Relaxed structures: Fm-3m Ca(100) on Fm-3m TaC(100)

5 cells of Ca(100) on 8 of TaC(100), with [031] along [001]; the film is strained by +1.5% and +1.5% in the plane and −2.2% along its normal. The learned potential PET-MAD placed the film on the substrate, for up to three pairs of terminations. DFT then relaxed up to 6 Å on each side of the interface, with the rest of the substrate held and the rest of the film rigid, and the same atoms of each slab alone.

The interface (C48Ca25Ta48), relaxed in r2SCAN+rVV10:
121
Lattice="6.3008 6.3008 0 -6.3008 6.3008 0 0 0 38.4" pbc="T T F"
C 0.004 0.003 6.851
C -3.147 3.153 6.851
C 0.004 3.153 6.851
C 3.154 3.153 6.851
C -3.147 6.303 6.851
C 0.004 6.303 6.851
C 3.154 6.303 6.851
C 0.004 9.454 6.851
Ta -1.571 1.579 7.073
Ta 1.579 1.579 7.073
Ta -4.721 4.73 7.073
Ta -1.571 4.73 7.073
Ta 1.579 4.73 7.073
Ta 4.73 4.73 7.073
Ta -1.571 7.88 7.073
Ta 1.579 7.88 7.073
C -1.575 1.576 9.132
C 1.576 1.576 9.132
C -4.725 4.726 9.132
C -1.575 4.726 9.132
C 1.576 4.726 9.132
C 4.726 4.726 9.132
C -1.575 7.876 9.132
C 1.576 7.876 9.132
Ta 0 0 9.21
Ta -3.15 3.15 9.21
Ta 0 3.15 9.21
Ta 3.151 3.15 9.21
Ta -3.15 6.301 9.21
Ta 0 6.301 9.21
Ta 3.151 6.301 9.21
Ta 0 9.451 9.21
C 0 0 11.382
Ta -1.575 1.575 11.382
Ta 1.575 1.575 11.382
C -3.15 3.15 11.382
C 0 3.15 11.382
C 3.15 3.15 11.382
Ta -4.726 4.726 11.382
Ta -1.575 4.726 11.382
Ta 1.575 4.726 11.382
Ta 4.726 4.726 11.382
C -3.15 6.301 11.382
C 0 6.301 11.382
C 3.15 6.301 11.382
Ta -1.575 7.876 11.382
Ta 1.575 7.876 11.382
C 0 9.451 11.382
Ta 0.011 0.039 13.646
Ta -0.007 3.111 13.646
C -4.718 4.723 13.585
C -1.583 4.729 13.585
C 1.591 4.729 13.598
C 4.71 4.723 13.598
Ta -3.151 6.323 13.645
C -4.713 7.874 13.594
C -1.593 7.873 13.599
C 1.593 7.877 13.598
C 4.713 7.876 13.593
Ta 3.146 9.428 13.644
Ta 0.004 6.341 13.653
Ta 3.155 6.342 13.662
Ta -3.159 9.41 13.663
Ta 0 9.411 13.653
Ta -1.506 1.557 15.808
Ta 1.508 1.597 15.813
C -3.138 3.161 15.825
Ta -1.492 4.745 15.768
Ta 1.553 4.738 15.829
C -3.161 6.289 15.827
Ta -1.532 7.895 15.832
Ta 1.533 7.86 15.831
Ta -1.551 11.006 15.827
Ta 1.494 11.001 15.77
C 3.14 3.143 15.88
C 0.002 3.172 15.862
C 0.005 6.305 15.874
C 3.163 6.307 15.878
C -0.004 9.445 15.876
C -0.001 12.579 15.86
Ta -3.103 3.197 17.877
Ta -0.03 3.192 17.947
Ta -3.194 6.252 17.881
Ta 0.027 12.559 17.943
Ta 3.105 3.119 17.99
Ta -0.012 6.32 17.968
Ta 3.199 6.333 17.985
Ta 0.015 9.429 17.97
C 1.58 4.743 18.139
C -1.589 4.752 18.115
C -1.606 7.86 18.143
C 1.609 7.889 18.144
C -1.578 11.009 18.139
C 1.59 10.999 18.116
C -1.55 1.592 18.176
C 1.552 1.557 18.175
Ca 0.082 1.568 20.649
Ca -1.944 7.222 20.615
Ca 1.98 8.538 20.613
Ca 1.365 4.955 20.663
Ca -1.341 10.81 20.662
Ca -1.281 4.097 23.412
Ca -4.971 5.346 23.421
Ca 2.572 2.819 23.532
Ca 3.781 6.639 23.528
Ca 0.025 7.874 23.635
Ca 0.025 1.575 26.19
Ca 1.285 5.355 26.19
Ca -2.495 6.615 26.19
Ca 2.545 9.136 26.19
Ca -1.235 10.396 26.19
Ca 2.544 2.831 28.887
Ca -1.236 4.092 28.887
Ca -5.017 5.352 28.887
Ca 3.804 6.612 28.887
Ca 0.024 7.872 28.887
Ca 0.027 1.568 31.511
Ca 1.288 5.349 31.511
Ca -2.493 6.609 31.511
Ca 2.548 9.129 31.511
Ca -1.233 10.389 31.511

The strained slab of Fm-3m Ca(100) alone (Ca25), relaxed in r2SCAN+rVV10:
25
Lattice="6.3008 6.3008 0 -6.3008 6.3008 0 0 0 24" pbc="T T F"
Ca 0.014 1.572 6.68
Ca 1.274 5.352 6.68
Ca -2.506 6.612 6.68
Ca 2.534 9.133 6.68
Ca -1.246 10.393 6.68
Ca 2.531 2.834 9.305
Ca -1.25 4.095 9.305
Ca -5.03 5.355 9.305
Ca 3.791 6.615 9.305
Ca 0.01 7.875 9.305
Ca 0.011 1.578 11.999
Ca 1.271 5.358 11.999
Ca -2.509 6.619 11.999
Ca 2.531 9.139 11.999
Ca -1.249 10.399 11.999
Ca 2.53 2.835 14.695
Ca -1.25 4.095 14.695
Ca -5.03 5.355 14.695
Ca 3.79 6.615 14.695
Ca 0.01 7.875 14.695
Ca 0.014 1.572 17.32
Ca 1.274 5.352 17.32
Ca -2.507 6.612 17.32
Ca 2.534 9.133 17.32
Ca -1.246 10.393 17.32
